Relaxed structures from a DFT study of these cases:
- an O vacancy near the interface of amorphous SiO2 on amorphous InGaZnO4
- an O vacancy with added N near the interface of amorphous SiO2 on amorphous InGaZnO4

They can include metastable forms and reference structures, such as a clean host or a free molecule. Learned potentials proposed many of the starting structures, and made any amorphous part.

A periodic cell (Ga20In20NO149Si35Zn20, charge +2, net moment 1 μB), relaxed in r2SCAN:
245
Lattice="11 0 0 0 11 0 0 0 26.3236" pbc="T T T"
O 7.674 10.012 0.114
Si 9.373 10.127 0.052
O 4.749 10.312 0.132
O 9.826 0.578 0.467
O 6.784 1.929 0.531
Zn 0.503 5.809 0.514
O 1.574 7.504 0.503
Zn 8.89 2.162 0.648
Ga 6.327 0.175 0.714
O 2.159 2.533 0.732
O 4.671 3.773 0.651
O 2.079 10.438 0.813
In 5.439 5.841 0.942
O 9.612 6.043 0.994
O 6.71 7.494 1.134
O 10.049 9.055 1.098
Ga 0.925 8.796 1.838
In 8.706 7.599 1.892
Zn 3.034 3.92 1.957
In 1.897 1.049 2.18
O 9.106 3.319 2.167
O 1.124 4.801 2.161
O 6.072 10.835 2.479
Zn 4.601 9.455 2.576
O 4.316 5.484 2.687
Ga 10.746 3.697 2.839
O 2.693 8.516 2.79
O 10.952 7.58 3.086
O 6.021 2.935 3.172
O 0.714 10.307 3.155
O 3.513 10.988 3.315
O 0.524 2.119 3.365
O 3.187 2.591 3.429
Zn 7.88 2.61 3.43
O 8.185 8.599 3.642
Zn 3.672 7.073 3.697
Ga 5.578 4.6 3.776
Zn 0.846 6.014 3.794
Zn 7.467 10.36 3.776
O 7.038 5.726 3.874
In 5.052 1.278 3.965
O 8.575 0.931 4.137
Ga 2.26 9.873 4.106
O 5.125 8.325 4.166
O 10.413 4.659 4.457
In 10.644 0.668 4.603
Zn 6.843 7.509 4.766
In 9.973 8.267 4.808
O 2.412 6.231 4.923
Ga 2.528 2.241 5.118
O 6.255 10.986 5.242
In 8.447 5.051 5.32
O 1.717 0.6 5.414
O 7.363 3.262 5.546
O 4.807 4.671 5.457
O 2.612 9.074 5.685
Zn 5.064 9.451 5.821
O 10.131 10.026 5.805
O 4.223 1.921 5.891
O 8.615 7.043 5.891
In 7.959 1.264 6.232
O 10.128 1.968 6.227
Zn 10.897 3.763 6.221
Ga 3.144 5.006 6.184
O 0.212 7.156 6.175
O 1.89 3.606 6.252
Ga 1.954 7.569 6.506
Ga 5.719 3.584 6.703
O 6.187 8.047 6.787
In 2.061 10.557 7.241
O 9.485 4.836 7.266
O 3.141 6.409 7.404
O 6.223 1.899 7.477
Ga 9.992 6.706 7.516
O 4.261 10.232 7.456
Ga 4.588 1.058 7.591
O 6.611 4.998 7.646
Zn 9.924 9.997 7.731
Zn 5.312 6.572 7.813
O 7.911 10.704 7.822
O 4.095 3.981 7.937
Ga 7.456 8.828 7.862
Zn 10.515 1.791 8.189
O 1.712 8.647 8.195
O 2.852 1.358 8.339
O 9.18 8.231 8.307
O 0.37 0.066 8.402
O 8.627 2.245 8.421
Ga 2.498 3.18 8.505
Ga 8.032 4.05 8.483
O 0.664 3.328 8.776
O 0.339 6.223 8.851
Ga 7.103 1.173 9.131
O 4.432 7.551 9.335
In 2.277 6.957 9.433
In 4.778 9.602 9.526
O 5.232 0.668 9.554
O 6.771 8.849 9.597
O 6.694 3.168 9.745
Ga 10.829 4.69 9.718
Zn 5.008 4.105 9.867
O 8.959 4.887 9.9
Zn 0.974 9.618 9.867
O 3.244 3.222 10.351
In 3.173 1.148 10.61
O 2.945 10.086 10.576
O 10.242 10.121 10.611
O 7.827 0.592 10.849
O 6.178 5.698 10.843
In 8.375 9.307 10.789
O 3.347 5.857 10.976
Ga 4.861 6.912 11.057
O 1.379 8.054 11.1
Ga 7.966 5.737 11.247
O 9.825 2.512 11.318
Ga 10.413 0.78 11.378
In 7.772 2.662 11.41
O 0.552 4.941 11.431
O 1.206 1.225 11.503
O 8.928 7.239 11.677
Zn 2.46 4.371 11.796
O 4.795 8.499 12.011
In 0.128 6.93 12.32
O 5.936 2.621 12.549
Zn 10.345 3.883 12.635
O 8.117 4.423 12.577
In 2.731 9.085 12.557
O 7.533 9.441 12.719
O 3.636 1.041 12.754
O 9.903 0.122 13.152
Zn 7.892 0.3 13.186
Si 5.047 1.521 13.374
In 1.574 1.462 13.53
O 2.512 3.434 13.524
Ga 5.771 9.23 13.468
O 5.95 0.21 13.613
Zn 8.484 7.931 13.566
O 10.355 8.48 13.591
O 10.343 5.56 13.745
N 2.065 7.206 13.692
O 1.307 10.343 13.753
Si 10.726 9.984 14.01
O 10.842 2.604 14.117
O 8.153 2.013 14.206
In 6.875 3.739 14.182
O 6.635 7.773 14.376
O 4.124 9.368 14.439
O 4.756 2.547 14.696
Si 3.306 3.342 14.934
O 1.974 7.276 14.901
Si 9.509 2.47 15.023
O 6.223 5.267 15.246
Si 9.764 5.452 15.233
O 9.009 3.995 15.426
O 8.579 6.569 15.429
Si 6.914 6.674 15.542
O 3.402 4.797 15.597
O 10.253 10.125 15.552
O 2.448 2.221 15.817
Si 4.106 9.825 16.002
O 9.772 1.576 16.322
O 10.967 5.522 16.266
O 2.787 10.715 16.34
O 5.432 10.722 16.252
Si 9.53 0.006 16.688
O 7.941 10.748 16.678
O 6.49 7.242 16.979
Si 2.589 1.137 17.09
O 4.208 8.619 17.05
Si 3.536 4.958 17.226
Si 6.532 0.193 17.326
O 6.387 1.808 17.509
O 4.584 3.778 17.519
O 2.026 4.76 17.782
Si 0.525 5.391 17.764
Si 5.14 7.553 17.823
O 4.195 6.253 17.878
O 1.26 1.212 17.969
O 3.848 1.408 18.058
O 10.161 10.679 18.124
Si 5.083 2.448 18.241
O 0.559 6.906 18.321
O 10.52 4.444 18.597
O 6.329 10.554 18.787
Si 0.088 0.703 18.976
O 5.67 8.076 19.264
O 10.134 1.941 19.38
O 2.58 8.048 19.649
O 5.424 2.816 19.766
Si 1.13 7.331 19.762
Si 10.328 3.464 19.873
Si 5.783 9.569 19.939
O 0.696 10.96 20.257
O 3.141 3.967 20.433
O 4.266 9.906 20.404
O 0.134 8.375 20.49
O 1.314 5.973 20.608
O 9.054 3.96 20.748
O 0.665 3.462 20.769
Si 4.684 3.757 20.854
Si 3.305 8.727 20.944
O 5.304 5.254 20.95
Si 1.796 4.532 21.132
Si 0.649 9.706 21.281
O 6.671 9.714 21.268
O 4.085 7.563 21.756
O 2.143 9.401 21.841
Si 5.084 6.351 22.13
O 4.806 3.011 22.271
Si 8.768 3.908 22.341
O 6.545 6.95 22.413
O 10.701 10.02 22.52
O 7.433 3.054 22.631
O 2.021 4.695 22.71
O 5.993 0.801 22.849
O 8.954 8.059 22.841
Si 6.67 10.331 22.791
O 10.11 3.34 23.036
O 8.586 5.399 23.012
Si 6.034 2.381 23.115
O 8.235 10.596 23.131
Si 7.924 6.881 23.219
O 4.464 5.559 23.426
Si 9.424 9.54 23.356
O 5.987 9.339 23.846
Si 2.99 5.055 23.938
Si 10.577 3.418 24.591
O 5.754 2.744 24.662
O 2.401 6.35 24.73
O 0.768 2.35 24.812
O 3.012 3.704 24.84
O 7.646 6.937 24.827
O 9.797 9.539 24.922
O 10.924 4.925 25.137
O 2.862 9.099 25.081
O 3.013 0.927 25.15
Si 2.267 2.374 25.44
O 9.156 3.171 25.373
In 6.232 8.447 25.634
In 8.732 5.266 25.663
Si 2.786 7.588 25.709
Si 3.161 10.48 25.914
Si 5.972 3.209 26.189
O 4.336 7.304 26.206
O 6.882 4.572 26.31

A periodic cell (Ga20In20NO149Si35Zn20, charge +3), relaxed in r2SCAN:
245
Lattice="11 0 0 0 11 0 0 0 26.3236" pbc="T T T"
O 6.898 4.565 -0.002
O 7.685 10.005 0.132
Si 9.384 10.127 0.062
O 4.745 10.3 0.158
O 9.841 0.57 0.505
O 6.793 1.923 0.537
Zn 0.505 5.806 0.504
O 1.584 7.494 0.504
Zn 8.903 2.157 0.613
Ga 6.332 0.169 0.716
O 2.163 2.524 0.732
O 4.684 3.765 0.655
O 2.073 10.42 0.814
In 5.444 5.833 0.931
O 9.612 6.035 0.991
O 6.698 7.497 1.139
O 10.061 9.046 1.102
Ga 0.935 8.792 1.821
Zn 3.046 3.908 1.946
In 8.697 7.6 1.862
In 1.896 1.037 2.171
O 9.132 3.303 2.151
O 1.136 4.793 2.158
O 6.072 10.837 2.485
Zn 4.603 9.454 2.562
O 4.325 5.479 2.687
Ga 10.764 3.686 2.831
O 2.713 8.51 2.786
O 10.979 7.575 3.082
O 6.032 2.92 3.192
O 0.722 10.3 3.156
O 3.509 10.987 3.317
O 0.55 2.118 3.384
O 3.203 2.597 3.438
Zn 7.885 2.575 3.366
O 8.192 8.592 3.625
Zn 3.688 7.068 3.692
Ga 5.577 4.588 3.774
Zn 0.865 6.008 3.778
Zn 7.467 10.35 3.771
O 7.038 5.711 3.866
In 5.048 1.268 3.97
O 8.574 0.928 4.133
Ga 2.267 9.857 4.1
O 5.136 8.326 4.177
O 10.425 4.646 4.453
In 10.647 0.655 4.591
Zn 6.852 7.498 4.75
In 9.978 8.252 4.785
O 2.422 6.226 4.924
Ga 2.521 2.231 5.112
O 6.26 10.982 5.244
In 8.46 5.032 5.288
O 1.713 0.594 5.425
O 4.812 4.668 5.462
O 7.356 3.269 5.58
O 2.608 9.064 5.684
Zn 5.078 9.445 5.832
O 10.128 10.012 5.782
O 4.212 1.908 5.897
O 8.613 7.023 5.86
In 7.955 1.267 6.219
O 10.134 1.955 6.215
Zn 10.895 3.75 6.213
Ga 3.148 5.003 6.18
O 0.212 7.144 6.16
O 1.895 3.598 6.272
Ga 1.952 7.557 6.503
Ga 5.723 3.58 6.703
O 6.186 8.036 6.811
In 2.057 10.542 7.237
O 9.478 4.829 7.256
O 3.133 6.396 7.416
O 6.205 1.885 7.477
Ga 9.988 6.695 7.492
O 4.255 10.218 7.467
Ga 4.567 1.047 7.595
O 6.579 4.985 7.698
Zn 9.908 9.984 7.7
Zn 5.293 6.572 7.824
O 7.904 10.69 7.797
O 4.091 3.966 7.936
Ga 7.457 8.817 7.879
Zn 10.505 1.772 8.176
O 1.698 8.64 8.181
O 2.827 1.353 8.345
O 9.184 8.217 8.273
O 0.353 0.044 8.391
O 8.621 2.24 8.379
Ga 2.479 3.176 8.471
Ga 8.033 4.041 8.481
O 0.65 3.307 8.773
O 0.347 6.199 8.822
Ga 7.09 1.175 9.098
O 4.408 7.539 9.354
In 2.249 6.983 9.451
O 5.189 0.673 9.551
O 6.77 8.847 9.612
In 4.775 9.598 9.553
Ga 10.81 4.68 9.693
O 6.718 3.139 9.757
Zn 5.04 4.058 9.823
Zn 0.908 9.622 9.845
O 8.946 4.902 9.887
O 3.245 3.259 10.336
In 3.159 1.169 10.606
O 2.921 10.1 10.563
O 10.197 10.149 10.627
O 7.759 0.561 10.771
O 6.123 5.666 10.842
In 8.307 9.398 10.858
O 1.284 8.079 11.043
O 3.242 5.986 11.133
Ga 4.835 6.913 11.08
Ga 7.922 5.709 11.242
O 9.78 2.489 11.324
Ga 10.416 0.783 11.416
O 0.517 4.913 11.409
O 1.201 1.256 11.519
In 7.732 2.572 11.451
O 8.861 7.231 11.681
Zn 2.438 4.37 11.783
O 4.848 8.551 11.962
In 0.069 6.909 12.25
In 2.737 9.142 12.525
O 5.919 2.611 12.568
Zn 10.292 3.882 12.623
O 8.083 4.39 12.567
O 3.63 1.028 12.749
O 7.571 9.468 12.83
O 9.887 0.134 13.184
Si 5.032 1.51 13.391
Zn 7.908 0.255 13.502
O 2.523 3.445 13.523
Ga 5.77 9.207 13.484
O 5.938 0.207 13.644
In 1.571 1.489 13.555
N 1.901 7.357 13.638
Zn 8.502 7.888 13.584
O 10.386 8.488 13.568
O 10.304 5.563 13.727
O 1.298 10.392 13.775
Si 10.73 9.992 14.02
O 10.833 2.631 14.109
In 6.858 3.738 14.199
O 8.154 2.038 14.271
O 6.589 7.676 14.297
O 4.146 9.342 14.46
O 4.747 2.539 14.707
O 2.173 7.09 14.753
Si 3.305 3.349 14.942
Si 9.532 2.503 15.059
Si 9.765 5.478 15.233
O 6.24 5.228 15.324
O 8.57 6.597 15.405
O 9.031 4.02 15.465
Si 6.898 6.667 15.533
O 3.416 4.809 15.592
O 10.241 10.101 15.561
O 2.435 2.231 15.815
Si 4.115 9.823 16.016
O 9.828 1.574 16.323
O 10.976 5.596 16.253
O 2.798 10.73 16.316
O 5.449 10.704 16.27
O 7.952 10.789 16.641
Si 9.548 0.01 16.698
O 6.479 7.306 16.938
Si 2.59 1.137 17.09
O 4.178 8.631 17.084
Si 3.544 4.967 17.228
Si 6.547 0.2 17.334
O 6.386 1.812 17.509
O 4.565 3.765 17.511
O 2.026 4.792 17.764
Si 0.526 5.428 17.756
Si 5.143 7.571 17.827
O 4.228 6.25 17.873
O 1.261 1.203 17.967
O 3.851 1.4 18.057
O 10.157 10.683 18.139
Si 5.08 2.447 18.245
O 0.57 6.935 18.329
O 10.519 4.468 18.571
O 6.381 10.552 18.793
Si 0.086 0.718 18.985
O 5.697 8.08 19.262
O 10.133 1.965 19.358
O 2.598 8.06 19.656
O 5.428 2.828 19.762
Si 1.145 7.35 19.774
Si 10.331 3.488 19.852
Si 5.813 9.572 19.944
O 0.689 10.988 20.273
O 3.152 3.984 20.427
O 4.294 9.916 20.392
O 0.153 8.396 20.502
O 1.324 5.988 20.615
O 0.674 3.478 20.739
O 9.066 3.988 20.738
Si 4.694 3.772 20.853
O 5.314 5.269 20.95
Si 3.325 8.747 20.944
Si 1.803 4.541 21.125
Si 0.665 9.728 21.292
O 6.692 9.71 21.278
O 4.102 7.583 21.762
O 2.167 9.435 21.837
Si 5.092 6.362 22.132
O 4.819 3.025 22.269
Si 8.782 3.92 22.331
O 6.553 6.957 22.426
O 10.722 10.028 22.539
O 7.447 3.066 22.621
O 2.023 4.682 22.707
O 6.009 0.811 22.838
Si 6.685 10.341 22.795
O 8.966 8.068 22.854
O 10.128 3.35 23.019
O 8.599 5.405 23.025
Si 6.05 2.391 23.105
O 8.249 10.605 23.142
Si 7.935 6.889 23.225
O 4.464 5.565 23.423
Si 9.439 9.55 23.364
Si 2.994 5.047 23.932
O 5.993 9.363 23.859
Si 10.588 3.415 24.576
O 5.775 2.746 24.658
O 2.4 6.337 24.732
O 0.774 2.344 24.81
O 3.021 3.697 24.841
O 7.655 6.941 24.835
O 9.809 9.55 24.932
O 10.929 4.918 25.138
O 2.868 9.089 25.081
O 3.019 0.917 25.16
O 9.16 3.165 25.348
Si 2.273 2.367 25.436
In 8.741 5.26 25.645
In 6.235 8.442 25.628
Si 2.792 7.575 25.703
Si 3.163 10.468 25.916
Si 5.985 3.204 26.185
O 4.342 7.294 26.2

A periodic cell (Ga20In20NO149Si35Zn20, charge +3), relaxed in r2SCAN:
245
Lattice="11 0 0 0 11 0 0 0 26.3236" pbc="T T T"
O 6.894 4.569 0.008
O 7.68 10.012 0.141
Si 9.38 10.129 0.071
O 4.737 10.302 0.169
O 9.841 0.572 0.509
O 6.789 1.928 0.544
Zn 0.502 5.809 0.515
O 1.579 7.497 0.512
Zn 8.902 2.158 0.609
Ga 6.324 0.173 0.721
O 2.149 2.532 0.734
O 4.678 3.771 0.657
O 2.063 10.425 0.818
In 5.44 5.836 0.943
O 9.609 6.036 1.002
O 6.698 7.497 1.147
O 10.054 9.048 1.11
Ga 0.926 8.795 1.83
Zn 3.037 3.915 1.948
In 8.695 7.601 1.875
O 9.13 3.305 2.146
In 1.877 1.045 2.171
O 1.127 4.8 2.171
O 6.058 10.85 2.49
Zn 4.584 9.467 2.561
O 4.315 5.487 2.694
Ga 10.753 3.696 2.842
O 2.693 8.518 2.797
O 10.965 7.577 3.09
O 6.023 2.937 3.196
O 0.703 10.312 3.157
O 3.493 10.996 3.317
O 0.546 2.132 3.403
O 3.193 2.599 3.428
Zn 7.873 2.586 3.352
O 8.181 8.607 3.631
Zn 3.673 7.075 3.698
Ga 5.566 4.601 3.789
Zn 0.852 6.01 3.795
Zn 7.454 10.365 3.772
O 7.026 5.727 3.876
In 5.028 1.287 3.967
O 8.561 0.944 4.131
Ga 2.247 9.875 4.104
O 5.121 8.339 4.173
O 10.401 4.652 4.463
In 10.627 0.669 4.601
Zn 6.841 7.517 4.75
In 9.967 8.262 4.789
O 2.413 6.23 4.935
Ga 2.49 2.244 5.099
O 6.247 0.005 5.243
In 8.441 5.046 5.304
O 1.691 0.602 5.426
O 4.797 4.68 5.472
O 7.333 3.289 5.593
O 2.597 9.083 5.686
Zn 5.062 9.466 5.822
O 10.126 10.019 5.786
O 4.183 1.92 5.887
O 8.606 7.039 5.871
In 7.927 1.286 6.216
O 10.096 1.956 6.239
O 1.857 3.609 6.24
Zn 10.867 3.753 6.233
Ga 3.131 4.991 6.205
O 0.204 7.156 6.165
Ga 1.949 7.564 6.479
Ga 5.706 3.606 6.723
O 6.189 8.07 6.796
In 2.03 10.555 7.242
O 9.452 4.847 7.273
O 3.151 6.428 7.397
O 6.18 1.906 7.483
Ga 9.982 6.706 7.499
O 4.245 10.238 7.455
Ga 4.541 1.068 7.576
O 6.556 5.021 7.7
Zn 9.905 9.998 7.699
Zn 5.295 6.609 7.802
O 7.899 10.715 7.793
O 4.034 3.979 7.93
Ga 7.457 8.841 7.872
Zn 10.463 1.778 8.204
O 1.691 8.651 8.186
O 2.81 1.339 8.342
O 9.18 8.234 8.282
O 0.331 0.054 8.421
O 8.586 2.277 8.424
Ga 2.462 3.156 8.518
Ga 7.997 4.078 8.513
O 0.63 3.311 8.77
O 0.349 6.206 8.818
Ga 7.063 1.198 9.102
O 4.429 7.599 9.329
In 2.287 6.954 9.395
In 4.777 9.631 9.525
O 5.184 0.688 9.556
O 6.776 8.872 9.608
Ga 10.825 4.692 9.705
O 6.648 3.203 9.773
Zn 4.95 4.166 9.885
O 8.962 4.894 9.918
Zn 0.931 9.586 9.86
O 3.201 3.191 10.357
In 3.162 1.147 10.629
O 2.927 10.092 10.585
O 10.24 10.106 10.686
O 7.773 0.577 10.762
O 3.454 5.748 10.801
In 8.322 9.407 10.838
O 6.205 5.752 10.878
Ga 4.875 6.947 11.043
O 1.377 8.012 11.042
Ga 7.976 5.731 11.283
Ga 10.428 0.763 11.446
O 9.792 2.468 11.352
In 7.738 2.607 11.415
O 0.558 4.921 11.417
O 1.21 1.214 11.561
O 8.922 7.25 11.701
Zn 2.474 4.388 11.809
O 4.834 8.54 11.991
In 0.079 6.921 12.269
O 5.941 2.584 12.583
Zn 10.325 3.871 12.63
O 8.113 4.383 12.582
In 2.781 9.23 12.589
O 3.651 0.975 12.783
O 7.58 9.471 12.805
O 9.909 0.114 13.222
O 2.998 6.352 13.35
N 2.141 7.191 13.257
Si 5.051 1.491 13.413
Zn 7.925 0.263 13.488
O 2.549 3.408 13.532
Ga 5.793 9.198 13.493
In 1.582 1.483 13.584
Zn 8.528 7.919 13.598
O 10.421 8.467 13.617
O 5.96 0.191 13.679
O 10.334 5.549 13.733
O 1.324 10.372 13.812
O 10.85 2.622 14.129
Si 10.753 9.973 14.06
In 6.878 3.729 14.201
O 8.17 2.032 14.296
O 6.64 7.717 14.344
O 4.15 9.341 14.47
O 4.764 2.533 14.723
Si 3.319 3.341 14.959
Si 9.548 2.496 15.08
Si 9.797 5.471 15.24
O 6.256 5.238 15.3
O 8.601 6.585 15.424
O 9.062 4.016 15.487
Si 6.931 6.662 15.549
O 3.397 4.802 15.617
O 10.272 10.09 15.6
O 2.453 2.214 15.832
Si 4.13 9.812 16.033
O 0.024 5.599 16.247
O 9.844 1.565 16.343
O 2.812 10.713 16.347
O 5.462 10.689 16.291
Si 9.563 0.004 16.724
O 7.968 10.778 16.663
O 6.504 7.27 16.967
Si 2.603 1.126 17.112
O 4.197 8.593 17.068
Si 3.549 4.953 17.251
Si 6.562 0.191 17.352
O 6.398 1.804 17.523
O 4.573 3.749 17.512
O 2.034 4.787 17.8
Si 0.537 5.428 17.766
Si 5.162 7.548 17.839
O 4.241 6.231 17.898
O 1.272 1.197 17.984
O 3.864 1.389 18.079
O 10.165 10.682 18.169
Si 5.092 2.439 18.259
O 0.571 6.936 18.337
O 10.515 4.471 18.567
O 6.392 10.549 18.812
Si 0.096 0.721 19.006
O 5.702 8.078 19.271
O 10.142 1.97 19.369
O 2.598 8.069 19.657
O 5.437 2.832 19.773
Si 1.145 7.358 19.78
Si 10.334 3.497 19.854
Si 5.818 9.567 19.957
O 0.701 10.999 20.297
O 3.16 3.996 20.437
O 4.298 9.915 20.401
O 0.155 8.406 20.506
O 1.329 6 20.625
O 0.679 3.491 20.737
O 9.068 3.996 20.739
Si 4.701 3.776 20.864
O 5.329 5.269 20.963
Si 3.327 8.746 20.95
Si 1.808 4.552 21.131
Si 0.67 9.732 21.307
O 6.694 9.704 21.293
O 4.101 7.577 21.762
O 2.171 9.43 21.849
Si 5.095 6.363 22.142
O 4.819 3.024 22.278
Si 8.782 3.925 22.332
O 6.55 6.967 22.442
O 7.449 3.067 22.621
O 10.726 10.028 22.553
O 2.022 4.687 22.715
O 6.012 0.813 22.846
Si 6.687 10.342 22.808
O 8.969 8.069 22.86
O 10.13 3.358 23.019
O 8.594 5.409 23.026
Si 6.053 2.393 23.112
Si 7.936 6.893 23.233
O 8.251 10.606 23.152
O 4.464 5.566 23.431
Si 9.44 9.55 23.374
Si 2.993 5.05 23.94
O 5.991 9.369 23.874
Si 10.585 3.42 24.576
O 5.779 2.752 24.664
O 2.4 6.339 24.741
O 0.77 2.347 24.808
O 3.019 3.698 24.845
O 7.659 6.944 24.844
O 9.806 9.547 24.943
O 10.925 4.92 25.147
O 2.864 9.092 25.089
O 3.014 0.921 25.167
O 9.154 3.167 25.344
Si 2.267 2.37 25.439
In 6.236 8.442 25.638
In 8.739 5.261 25.657
Si 2.788 7.579 25.713
Si 3.155 10.471 25.923
Si 5.981 3.21 26.192
O 4.339 7.299 26.211

A periodic cell (Ga20In20NO149Si35Zn20, charge +1), relaxed in r2SCAN:
245
Lattice="11 0 0 0 11 0 0 0 26.3236" pbc="T T T"
O 6.876 4.568 0.022
O 7.666 10.004 0.125
Si 9.364 10.115 0.062
O 4.759 10.318 0.092
O 9.82 0.573 0.445
O 6.775 1.918 0.544
Zn 0.486 5.803 0.545
O 1.557 7.502 0.515
Zn 8.883 2.152 0.64
Ga 6.314 0.164 0.733
O 2.144 2.537 0.731
O 4.658 3.764 0.657
O 2.093 10.452 0.818
In 5.42 5.832 0.972
O 9.593 6.042 1
O 6.697 7.48 1.13
O 10.035 9.05 1.114
In 8.688 7.596 1.9
Ga 0.91 8.765 1.878
Zn 2.999 3.912 1.988
In 1.883 1.046 2.187
O 9.059 3.32 2.151
O 1.087 4.787 2.18
O 6.048 10.805 2.489
Zn 4.589 9.429 2.639
O 4.279 5.462 2.695
Ga 10.702 3.68 2.84
O 2.677 8.503 2.809
O 10.923 7.549 3.087
O 5.975 2.899 3.173
O 0.691 10.283 3.157
O 0.445 2.075 3.313
O 3.499 10.972 3.316
O 3.133 2.552 3.428
Zn 7.837 2.587 3.406
O 8.151 8.596 3.631
Zn 3.645 7.052 3.733
Ga 5.534 4.562 3.793
Zn 7.439 10.352 3.807
O 6.985 5.702 3.855
Zn 0.796 5.983 3.863
In 5.02 1.253 4.008
O 8.533 0.935 4.146
Ga 2.235 9.889 4.124
O 5.11 8.293 4.202
O 10.347 4.63 4.447
In 10.607 0.666 4.621
Zn 6.821 7.487 4.796
In 9.935 8.265 4.798
O 2.392 6.204 4.933
Ga 2.495 2.224 5.143
In 8.395 5.019 5.301
O 6.228 10.955 5.263
O 1.673 0.572 5.412
O 4.754 4.61 5.452
O 7.295 3.254 5.56
O 2.645 9.072 5.671
O 8.576 7.014 5.83
O 10.067 10.021 5.791
O 4.169 1.843 5.904
Zn 5.017 9.422 5.886
O 1.789 3.634 6.109
O 0.187 7.117 6.101
O 10.074 1.962 6.241
In 7.922 1.278 6.256
Zn 10.845 3.76 6.253
Ga 3.112 4.958 6.255
Ga 1.935 7.563 6.446
Ga 5.657 3.584 6.748
O 6.19 8.048 6.822
O 9.399 4.828 7.241
O 3.191 6.473 7.346
In 2.068 10.544 7.274
O 6.172 1.9 7.502
Ga 9.978 6.68 7.477
O 4.24 10.197 7.522
Ga 4.562 1.015 7.649
O 6.514 5.009 7.7
Zn 9.953 9.983 7.741
O 3.944 3.93 7.843
O 7.913 10.735 7.82
Zn 5.265 6.65 7.933
Ga 7.458 8.865 7.87
O 1.595 8.637 8.101
Zn 10.485 1.805 8.219
O 9.183 8.223 8.217
O 0.357 0.09 8.39
O 2.831 1.329 8.373
O 8.588 2.272 8.446
Ga 7.977 4.079 8.522
Ga 2.489 3.142 8.701
O 0.325 6.147 8.727
O 0.645 3.337 8.802
Ga 7.092 1.166 9.161
In 2.252 6.952 9.315
O 4.393 7.607 9.446
O 5.247 0.631 9.587
O 6.835 8.887 9.6
O 6.629 3.211 9.754
Ga 10.822 4.73 9.771
In 4.839 9.575 9.752
Zn 4.956 4.206 9.893
O 8.924 4.921 9.924
Zn 0.933 9.551 9.916
O 3.441 5.496 10.284
O 3.272 3.069 10.443
O 2.895 10.038 10.641
O 10.193 10.16 10.555
In 3.144 1.06 10.668
O 7.819 0.632 10.884
O 1.334 7.931 10.936
In 8.39 9.253 10.869
O 6.082 5.743 10.963
Ga 4.605 6.809 11.242
O 9.799 2.539 11.319
Ga 7.876 5.788 11.273
Ga 10.369 0.796 11.369
In 7.741 2.71 11.403
O 0.62 4.923 11.449
O 1.164 1.199 11.5
O 8.81 7.279 11.664
Zn 2.611 4.518 11.812
O 4.909 8.632 11.933
O 5.916 2.646 12.568
Zn 10.341 3.928 12.611
O 8.097 4.447 12.59
In 0.592 6.861 12.593
O 3.451 6.235 12.693
In 2.813 9.075 12.676
O 3.634 1.012 12.81
O 7.632 9.485 12.824
O 9.931 0.132 13.153
Zn 7.918 0.356 13.219
Si 5.048 1.529 13.396
In 1.559 1.5 13.502
O 2.518 3.431 13.535
N 2.539 7.106 13.491
Zn 8.59 7.877 13.544
O 10.469 8.472 13.55
Ga 5.851 9.223 13.46
O 5.983 0.242 13.616
O 10.311 5.592 13.743
O 1.336 10.394 13.815
Si 10.76 9.987 13.999
O 10.842 2.646 14.095
O 8.16 2.06 14.246
In 6.848 3.772 14.177
O 6.688 7.705 14.323
O 4.245 9.407 14.49
O 4.759 2.557 14.723
Si 3.31 3.366 14.938
Si 9.535 2.505 15.031
Si 9.8 5.471 15.255
O 6.309 5.244 15.373
O 9.072 4.018 15.491
O 8.636 6.599 15.493
O 10.228 10.086 15.534
O 3.443 4.813 15.617
Si 6.966 6.687 15.552
O 2.456 2.289 15.874
Si 4.183 9.897 16.027
O 0.051 5.57 16.243
O 9.851 1.57 16.296
O 2.85 10.778 16.343
O 5.49 10.813 16.291
Si 9.58 0.01 16.676
O 7.989 10.794 16.739
O 6.522 7.331 16.958
Si 2.637 1.189 17.106
O 4.253 8.724 17.118
Si 3.585 5.002 17.231
Si 6.585 0.255 17.372
O 6.453 1.87 17.567
O 4.644 3.853 17.593
O 2.076 4.812 17.81
Si 0.569 5.418 17.754
O 4.224 6.325 17.85
Si 5.183 7.613 17.82
O 1.327 1.236 18.02
O 3.9 1.463 18.072
O 10.241 10.681 18.103
Si 5.13 2.5 18.272
O 0.567 6.929 18.334
O 10.554 4.462 18.574
O 6.36 10.599 18.826
Si 0.125 0.72 18.977
O 5.716 8.1 19.279
O 10.154 1.956 19.357
O 2.588 8.076 19.658
O 5.451 2.826 19.813
Si 10.343 3.48 19.846
Si 1.143 7.351 19.771
Si 5.81 9.593 19.953
O 0.687 10.986 20.287
O 4.29 9.922 20.418
O 3.148 3.969 20.457
O 0.147 8.391 20.507
O 1.335 5.995 20.619
O 9.066 3.967 20.726
O 0.668 3.484 20.762
Si 4.691 3.767 20.88
Si 3.317 8.751 20.95
O 5.301 5.269 20.968
Si 1.801 4.546 21.138
Si 0.657 9.724 21.297
O 6.692 9.729 21.288
O 4.082 7.58 21.766
O 2.157 9.43 21.848
Si 5.078 6.368 22.142
O 4.808 3.027 22.301
Si 8.774 3.919 22.32
O 6.538 6.966 22.424
O 10.712 10.018 22.545
O 7.44 3.062 22.615
O 2.011 4.706 22.719
O 8.95 8.067 22.843
Si 6.683 10.341 22.81
O 6.005 0.811 22.867
O 10.111 3.357 23.029
O 8.584 5.411 22.982
Si 6.047 2.393 23.126
Si 7.921 6.886 23.22
O 8.248 10.608 23.155
O 4.453 5.578 23.438
Si 9.429 9.539 23.371
Si 2.98 5.065 23.948
O 6 9.342 23.855
Si 10.569 3.427 24.588
O 5.781 2.761 24.672
O 2.387 6.357 24.74
O 0.762 2.362 24.805
O 3.008 3.711 24.843
O 7.643 6.927 24.827
O 9.793 9.512 24.937
O 3.005 0.935 25.144
O 10.908 4.929 25.149
O 2.851 9.1 25.091
Si 2.259 2.381 25.443
O 9.144 3.168 25.361
In 6.215 8.444 25.645
In 8.716 5.259 25.677
Si 2.771 7.591 25.725
Si 3.162 10.489 25.915
Si 5.968 3.206 26.21
O 4.32 7.299 26.221
